Relaxed structures from a DFT study of the As vacancy at the Ga core of the 90° Shockley partial in GaAs (F-43m)

They can include metastable forms and reference structures, such as a clean host or a free molecule. Learned potentials proposed many of the starting structures, and made any amorphous part.

The defect in the dipole's cell (As287Ga288, charge +3), relaxed in r2SCAN:
575
Lattice="19.6274 -19.6999 0.0151 21.968 19.6999 -0.0305 0 0 16.0337" pbc="T T T"
As 20.433 -16.822 0.011
Ga 22.721 -15.991 0.01
As 15.68 -13.528 0.013
As 22.624 -13.538 0.01
Ga 18 -12.707 0.013
Ga 24.907 -12.688 0.008
As 10.978 -10.26 0.021
As 17.967 -10.245 0.01
As 24.88 -10.245 0.005
Ga 13.302 -9.409 0.015
Ga 20.287 -9.433 0.008
As 20.32 -6.973 0.007
As 27.2 -6.999 0.002
Ga 22.64 -6.155 0.003
Ga 29.501 -6.203 0.02
Ga 8.578 -6.149 0.006
Ga 15.691 -6.129 0.016
As 15.801 -3.661 0.019
As 22.761 -3.695 -0.001
As 29.558 -3.747 0.012
Ga 3.786 -2.871 0.003
Ga 18.18 -2.859 0.012
Ga 25.084 -2.868 -0.008
As 18.518 -0.413 0.009
Ga 1.092 0.42 0.016
Ga 7.851 0.429 0.012
Ga 20.858 0.432 -0.005
As 35.448 2.826 0.004
As 21.157 2.877 -0.007
Ga 23.491 3.71 -0.007
Ga 37.757 3.713 -0.011
As 30.605 6.098 0.03
As 16.737 6.227 -0.003
As 23.591 6.163 -0.004
Ga 32.941 6.946 0
Ga 19.033 7.017 -0.007
Ga 25.92 6.97 0.001
As 12.135 9.421 -0.014
As 25.946 9.431 -0.003
As 19.031 9.455 0
Ga 14.432 10.217 0.023
Ga 28.269 10.244 0.008
Ga 21.328 10.273 -0.008
As 21.276 12.725 -0.011
As 28.234 12.71 -0.011
Ga 16.685 13.47 -0.011
Ga 23.575 13.542 -0.016
As 23.457 15.997 -0.026
Ga 18.843 16.802 -0.021
As 3.439 -0.419 0.063
Ga 14.042 0.702 0.075
Ga 30.593 3.612 0.085
As 14.401 12.651 0.067
Ga 31.868 -3.017 0.215
Ga 11.691 0.879 0.578
As 32.428 -0.629 0.723
As 34.721 -0.617 1.74
As 12.176 -3.482 1.901
As 28.79 -0.481 1.947
Ga 24.336 0.425 1.931
As 11.022 2.849 1.911
Ga 13.23 3.842 1.917
Ga 8.709 6.996 1.949
As 16.984 -16.813 2.012
Ga 19.286 -15.981 2.016
As 19.17 -13.529 2.013
As 26.056 -13.526 1.999
Ga 14.47 -12.748 2.018
Ga 21.474 -12.712 2.011
As 14.464 -10.26 2.014
As 21.438 -10.259 2.008
As 28.311 -10.274 1.993
Ga 30.615 -9.508 2.001
Ga 9.812 -9.422 2.029
Ga 16.799 -9.436 2.016
Ga 23.74 -9.437 2.008
As 30.603 -7.084 2.008
As 16.836 -6.963 2.02
As 23.767 -6.986 2.005
As 9.806 -6.921 2.014
Ga 19.178 -6.154 2.014
Ga 26.073 -6.181 2.002
Ga 12.144 -6.057 1.977
As 4.987 -3.694 2.018
As 19.304 -3.69 2.015
As 26.164 -3.725 1.997
Ga 35.1 -3.036 2.008
Ga 21.648 -2.859 2
Ga 28.467 -2.937 2.012
Ga 7.295 -2.845 2.004
Ga 14.66 -2.808 2.02
As 15.09 -0.362 2.023
As 21.975 -0.412 1.983
Ga 39.268 0.434 1.971
Ga 17.473 0.455 2.023
As 4.248 2.872 2.001
As 17.735 2.901 2.001
As 24.647 2.87 1.986
Ga 34.157 3.568 2.008
Ga 6.507 3.735 1.966
Ga 20.053 3.714 2.001
Ga 27.021 3.664 1.996
As 27.092 6.132 2
As 34.103 6.069 1.996
As 20.139 6.167 2.001
As 13.281 6.251 1.993
Ga 29.44 6.928 2.04
Ga 15.59 7.006 2
Ga 22.45 6.99 2
As 15.583 9.434 2.023
As 22.472 9.446 2
As 29.457 9.417 2.014
Ga 17.876 10.252 2.005
Ga 24.785 10.261 1.999
As 17.829 12.696 2.006
As 24.745 12.722 1.993
Ga 20.114 13.529 1.995
Ga 27.057 13.544 1.99
As 19.999 15.98 1.983
Ga 22.276 16.819 1.979
As 21.958 19.275 1.984
Ga 32.887 -6.301 2.115
As 7.006 -0.39 2.137
Ga 4.607 0.426 2.056
As 31.712 2.766 2.137
As 32.849 -3.872 2.24
Ga 31.034 0.392 2.454
As 38.072 -0.428 3.912
Ga 27.648 0.401 3.901
Ga 35.688 0.414 3.877
As 9.868 6.205 3.94
As 20.444 -16.821 4.017
Ga 22.732 -15.99 4.02
As 15.676 -13.541 4.016
As 22.62 -13.543 4.014
Ga 17.998 -12.717 4.015
Ga 24.91 -12.726 4.008
As 10.977 -10.275 4.029
As 17.969 -10.256 4.015
As 24.867 -10.282 4.008
Ga 27.161 -9.486 3.998
Ga 13.296 -9.406 4.009
Ga 20.289 -9.442 4.012
As 27.157 -7.054 4.005
As 20.325 -6.984 4.01
As 13.314 -6.901 3.995
Ga 29.464 -6.337 4.011
Ga 22.641 -6.158 4.007
Ga 8.608 -6.141 4.033
Ga 15.677 -6.124 4.02
As 29.456 -3.924 4
As 36.232 -3.766 4.031
As 22.758 -3.702 4.002
As 8.526 -3.621 4.037
As 15.784 -3.646 4.028
Ga 10.943 -3.263 3.984
Ga 3.77 -2.883 4.019
Ga 25.076 -2.882 3.997
Ga 18.176 -2.844 4.015
As 3.445 -0.429 4.017
As 25.348 -0.429 3.971
Ga 1.119 0.426 3.995
Ga 20.874 0.433 4.009
As 28.155 2.822 4.024
As 7.626 2.942 3.991
As 21.167 2.878 4.002
As 35.418 2.857 3.996
As 14.346 3.062 3.969
Ga 23.504 3.702 3.994
Ga 37.754 3.7 3.978
Ga 9.89 3.778 3.959
Ga 16.682 3.787 4.006
As 16.712 6.212 4.014
As 23.599 6.16 4
Ga 32.941 6.928 4.01
Ga 12.148 7.022 4
Ga 19.019 7 4.006
Ga 25.928 6.971 4.002
As 12.131 9.444 4.009
As 19.022 9.441 4.007
As 25.955 9.438 4.001
Ga 14.441 10.201 4.038
Ga 21.32 10.264 4.005
Ga 28.282 10.253 4.012
As 21.27 12.715 4
As 28.249 12.733 4.001
Ga 16.685 13.486 4.019
Ga 23.569 13.533 3.997
As 23.447 15.986 3.986
Ga 18.845 16.82 3.98
As 18.499 -0.396 4.054
Ga 14.478 0.691 4.079
Ga 30.575 3.602 4.133
As 30.598 6.088 4.074
As 14.419 12.626 4.079
Ga 31.664 -3.046 4.243
Ga 8.08 0.532 4.155
As 31.15 -0.643 4.772
Ga 10.19 0.575 5.566
As 28.848 -0.629 5.76
As 34.774 -0.481 5.925
Ga 39.243 0.423 5.925
As 10.989 2.888 5.933
As 16.962 -16.821 6.016
Ga 19.272 -15.992 6.019
As 19.16 -13.538 6.022
As 26.058 -13.524 6.015
Ga 14.507 -12.707 6.021
Ga 21.467 -12.722 6.02
As 21.43 -10.267 6.018
As 28.314 -10.273 5.999
As 14.482 -10.235 6.01
Ga 30.61 -9.482 6.029
Ga 9.81 -9.434 6.038
Ga 16.813 -9.426 6.016
Ga 23.732 -9.448 6.009
As 30.601 -7.056 6.038
As 16.849 -6.961 6.011
As 23.753 -7 6.012
As 9.805 -6.939 6.04
Ga 19.186 -6.153 6.011
Ga 26.059 -6.212 6.011
Ga 12.151 -6.107 6.023
As 26.124 -3.766 6.01
As 4.97 -3.712 6.024
As 19.313 -3.695 6.007
As 12.19 -3.569 6.044
Ga 28.423 -3.033 5.985
Ga 21.655 -2.864 6.007
Ga 35.074 -2.944 6.018
Ga 14.637 -2.788 6.022
As 21.979 -0.417 6.005
Ga 4.504 0.424 6.027
Ga 24.307 0.435 5.991
As 4.248 2.878 6.007
As 17.719 2.894 6.016
As 24.628 2.878 6.007
Ga 6.515 3.737 6.018
Ga 20.048 3.706 6.007
Ga 26.986 3.69 6.001
Ga 34.237 3.685 6.038
Ga 13.27 3.761 6.035
As 27.079 6.15 6.014
As 34.156 6.148 6.013
As 13.261 6.193 6.003
As 20.136 6.161 6.01
Ga 8.717 6.991 5.962
Ga 15.569 6.983 6.029
Ga 22.45 6.981 6.006
As 15.576 9.417 6.042
As 22.47 9.438 6.007
As 29.448 9.43 6.026
Ga 17.874 10.232 6.014
Ga 24.784 10.251 6.008
As 17.836 12.674 6.011
As 24.739 12.711 6.002
Ga 20.114 13.534 6.003
Ga 27.05 13.529 6.011
As 20 15.99 5.989
Ga 22.279 16.827 5.99
As 21.971 19.286 5.96
Ga 32.895 -6.289 6.093
Ga 7.261 -2.84 6.073
As 6.823 -0.402 6.062
Ga 17.356 0.455 6.063
Ga 29.422 6.953 6.052
As 32.862 -3.857 6.173
As 14.881 -0.321 6.205
As 31.912 2.82 6.151
Ga 32.549 0.438 6.459
As 10.194 -0.434 7.801
As 25.506 -0.428 7.932
Ga 27.902 0.412 7.894
Ga 35.927 0.39 7.88
As 20.438 -16.821 8.023
Ga 22.726 -15.991 8.025
As 15.68 -13.529 8.029
As 22.627 -13.538 8.021
Ga 18 -12.707 8.028
Ga 24.909 -12.687 8.009
As 10.978 -10.267 8.046
As 17.966 -10.246 8.026
As 24.881 -10.245 8.012
Ga 13.308 -9.431 8.018
Ga 20.287 -9.433 8.022
Ga 27.184 -9.448 8.005
As 20.32 -6.973 8.021
As 27.2 -7 8.016
As 13.346 -6.949 8.006
Ga 8.575 -6.158 8.048
Ga 22.64 -6.156 8.017
Ga 29.501 -6.203 8.035
Ga 15.694 -6.137 8.012
As 36.223 -3.79 8.005
As 15.806 -3.67 8
As 22.761 -3.696 8.014
As 29.557 -3.747 8.029
Ga 3.789 -2.868 8.041
Ga 18.181 -2.865 8.007
Ga 25.084 -2.869 8.008
Ga 10.777 -2.837 7.982
As 18.53 -0.42 8.008
As 38.223 -0.434 7.962
Ga 1.114 0.422 8.019
Ga 20.864 0.432 7.989
As 28.192 2.85 7.982
As 35.448 2.826 8.02
As 7.644 2.892 8.013
As 21.158 2.876 8.013
As 14.398 3.023 8.037
Ga 23.492 3.709 8.01
Ga 37.757 3.713 8.004
Ga 9.888 3.78 7.958
Ga 16.68 3.783 8.029
As 30.604 6.095 8.05
As 9.853 6.206 7.964
As 16.726 6.208 8.028
As 23.59 6.162 8.015
Ga 32.94 6.942 8.02
Ga 12.142 7.005 8.007
Ga 19.023 7.008 8.017
Ga 25.919 6.969 8.02
As 12.134 9.426 8.007
As 19.028 9.449 8.021
As 25.944 9.429 8.017
Ga 14.432 10.219 8.047
Ga 28.267 10.24 8.031
Ga 21.325 10.271 8.012
As 21.276 12.724 8.008
As 28.231 12.707 8.019
Ga 16.686 13.471 8.008
Ga 23.576 13.543 8.008
As 23.46 15.999 7.997
Ga 18.843 16.803 7.996
As 8.475 -3.698 8.058
As 3.47 -0.413 8.064
Ga 7.888 0.427 8.096
Ga 30.592 3.61 8.103
As 14.401 12.653 8.087
Ga 31.867 -3.017 8.232
Ga 13.882 0.665 8.321
As 32.426 -0.628 8.741
Ga 11.665 0.637 9.388
As 34.72 -0.615 9.757
As 12.238 -3.588 9.894
Ga 24.337 0.424 9.941
As 10.988 2.947 9.941
As 16.985 -16.81 10.027
Ga 19.288 -15.979 10.03
As 19.171 -13.526 10.029
As 26.047 -13.499 10.005
Ga 14.471 -12.747 10.035
Ga 21.475 -12.71 10.025
As 14.464 -10.26 10.031
As 21.437 -10.256 10.024
As 28.309 -10.264 10.007
Ga 30.612 -9.498 10.02
Ga 16.797 -9.431 10.03
Ga 23.741 -9.437 10.021
As 30.602 -7.076 10.025
As 16.832 -6.958 10.032
As 23.764 -6.985 10.021
As 9.82 -6.913 10.042
Ga 19.173 -6.151 10.025
Ga 26.071 -6.183 10.018
Ga 12.165 -6.073 9.977
As 5.006 -3.679 10.048
As 19.296 -3.689 10.024
As 26.161 -3.725 10.015
Ga 35.1 -3.033 10.024
Ga 21.642 -2.859 10.013
Ga 28.465 -2.937 10.029
Ga 14.679 -2.804 9.998
As 28.786 -0.481 9.965
As 21.979 -0.412 9.987
Ga 17.517 0.43 10.041
Ga 39.273 0.437 9.98
As 4.238 2.877 10.016
As 17.742 2.881 10.023
As 24.65 2.87 10.001
Ga 34.158 3.568 10.026
Ga 20.047 3.711 10.021
Ga 27.022 3.665 10.013
Ga 6.484 3.769 9.986
Ga 13.226 3.852 10
As 27.094 6.134 10.017
As 34.104 6.069 10.015
As 20.14 6.162 10.02
As 13.282 6.261 10.024
Ga 8.705 7.008 9.969
Ga 15.588 7.006 10.031
Ga 22.449 6.991 10.02
As 15.586 9.435 10.044
As 22.474 9.447 10.018
As 29.461 9.421 10.034
Ga 17.876 10.252 10.026
Ga 24.787 10.267 10.02
As 17.83 12.696 10.024
As 24.752 12.728 10.014
Ga 20.113 13.529 10.014
Ga 27.066 13.559 10.024
As 19.998 15.981 10
Ga 22.273 16.821 9.998
As 21.965 19.279 9.986
Ga 9.812 -9.409 10.052
Ga 32.886 -6.297 10.133
Ga 7.317 -2.806 10.095
As 15.228 -0.397 10.057
Ga 4.617 0.431 10.074
Ga 29.44 6.932 10.059
As 6.994 -0.351 10.206
As 31.712 2.766 10.155
As 32.849 -3.869 10.257
Ga 31.03 0.392 10.471
As 11.795 -0.378 11.665
Ga 11.17 -2.758 11.942
As 38.078 -0.425 11.925
Ga 27.642 0.4 11.919
Ga 35.693 0.416 11.893
As 20.438 -16.819 12.034
Ga 22.725 -15.986 12.038
As 15.676 -13.534 12.037
As 22.618 -13.539 12.031
Ga 17.998 -12.711 12.033
Ga 24.906 -12.716 12.026
As 10.981 -10.271 12.046
As 24.864 -10.275 12.026
As 17.965 -10.248 12.034
Ga 27.161 -9.485 12.018
Ga 13.3 -9.397 12.029
Ga 20.286 -9.436 12.03
As 27.156 -7.053 12.024
As 20.317 -6.977 12.029
As 13.32 -6.904 12.011
Ga 29.462 -6.334 12.029
Ga 22.636 -6.157 12.025
Ga 15.675 -6.114 12.037
Ga 8.659 -6.015 12.046
As 29.454 -3.921 12.018
As 36.232 -3.763 12.047
As 22.749 -3.7 12.02
As 15.778 -3.645 12.041
As 8.688 -3.499 12.05
Ga 3.763 -2.879 12.035
Ga 25.069 -2.881 12.015
Ga 18.166 -2.847 12.031
As 3.424 -0.425 12.023
As 25.34 -0.428 11.989
Ga 1.109 0.427 12.006
Ga 14.085 0.425 12.038
Ga 20.903 0.428 12.026
As 28.154 2.822 12.041
As 14.311 2.888 11.969
As 21.179 2.877 12.015
As 35.421 2.858 12.013
As 7.575 3.014 12.01
Ga 16.608 3.708 12.015
Ga 23.51 3.707 12.009
Ga 37.756 3.705 11.996
Ga 9.858 3.814 11.965
As 9.857 6.237 11.968
As 16.696 6.155 12.027
As 23.607 6.166 12.016
Ga 32.942 6.933 12.027
Ga 12.141 7.04 12.019
Ga 18.997 6.975 12.021
Ga 25.936 6.985 12.018
As 19.015 9.422 12.023
As 12.13 9.459 12.026
As 25.971 9.455 12.018
Ga 21.313 10.255 12.022
Ga 28.299 10.291 12.028
As 21.267 12.708 12.017
As 28.299 12.778 12.017
Ga 16.686 13.489 12.035
Ga 23.565 13.531 12.013
As 23.441 15.985 12.003
Ga 18.845 16.823 11.996
As 18.559 -0.407 12.065
Ga 30.575 3.604 12.15
As 30.599 6.09 12.09
Ga 14.441 10.208 12.054
As 14.42 12.632 12.095
Ga 31.663 -3.044 12.26
Ga 8.022 0.625 12.263
As 31.148 -0.641 12.789
Ga 10.268 0.598 13.249
As 28.845 -0.628 13.778
As 34.777 -0.479 13.941
Ga 39.243 0.424 13.943
As 10.964 2.897 13.94
As 16.961 -16.82 14.034
Ga 19.271 -15.99 14.037
As 19.16 -13.535 14.04
As 26.046 -13.499 14.045
Ga 14.506 -12.696 14.043
Ga 21.467 -12.719 14.038
As 21.428 -10.264 14.036
As 28.312 -10.267 14.025
As 14.478 -10.221 14.037
Ga 30.608 -9.476 14.047
Ga 9.813 -9.41 14.046
Ga 16.81 -9.416 14.039
Ga 23.732 -9.448 14.032
As 16.84 -6.95 14.037
As 23.751 -6.999 14.031
As 9.822 -6.913 14.042
Ga 26.057 -6.211 14.029
Ga 12.162 -6.061 14.029
Ga 19.18 -6.147 14.035
As 26.122 -3.765 14.027
As 4.982 -3.707 14.027
As 19.302 -3.689 14.034
As 12.229 -3.567 14.031
Ga 28.421 -3.032 14.003
Ga 21.647 -2.862 14.029
Ga 35.074 -2.942 14.034
Ga 7.277 -2.814 14.013
As 21.979 -0.415 14.039
Ga 24.306 0.436 14.017
As 4.231 2.881 14.03
As 17.733 2.883 14.015
As 24.63 2.88 14.024
Ga 13.244 3.749 13.962
Ga 20.049 3.704 14.013
Ga 26.987 3.694 14.018
Ga 6.488 3.769 14.034
As 13.266 6.186 14.002
As 20.14 6.159 14.023
As 27.083 6.155 14.03
As 34.158 6.15 14.029
Ga 8.711 6.997 13.989
Ga 15.568 6.98 14.026
Ga 22.451 6.982 14.019
As 22.473 9.438 14.022
As 29.456 9.441 14.039
Ga 17.873 10.232 14.026
Ga 24.786 10.254 14.02
As 17.836 12.674 14.026
As 24.744 12.713 14.015
Ga 20.112 13.533 14.017
Ga 27.055 13.538 14.01
As 19.996 15.99 14.005
Ga 22.274 16.828 14.003
As 21.968 19.288 13.977
As 30.6 -7.051 14.056
Ga 32.895 -6.286 14.109
Ga 14.645 -2.794 14.066
As 6.723 -0.401 14.072
As 15.033 -0.35 14.131
Ga 4.443 0.422 14.054
Ga 17.403 0.441 14.053
Ga 34.239 3.687 14.055
Ga 29.425 6.962 14.066
As 15.578 9.415 14.053
As 32.863 -3.855 14.189
As 31.913 2.821 14.168
Ga 32.55 0.439 14.475
As 10.083 -0.458 15.527
Ga 10.781 -2.805 15.91
Ga 27.903 0.413 15.913
Ga 35.928 0.39 15.898
Ga 27.183 -9.446 16.028
As 13.334 -6.915 16.03
As 36.223 -3.791 16.021
As 8.481 -3.688 16.026
As 25.508 -0.427 15.954
As 38.225 -0.434 15.981
As 7.64 2.89 16.011
As 28.192 2.852 15.999
As 14.431 3.079 15.99
Ga 9.891 3.765 15.961
Ga 16.716 3.808 16.016
As 9.858 6.194 15.987
Ga 12.146 6.998 16.003
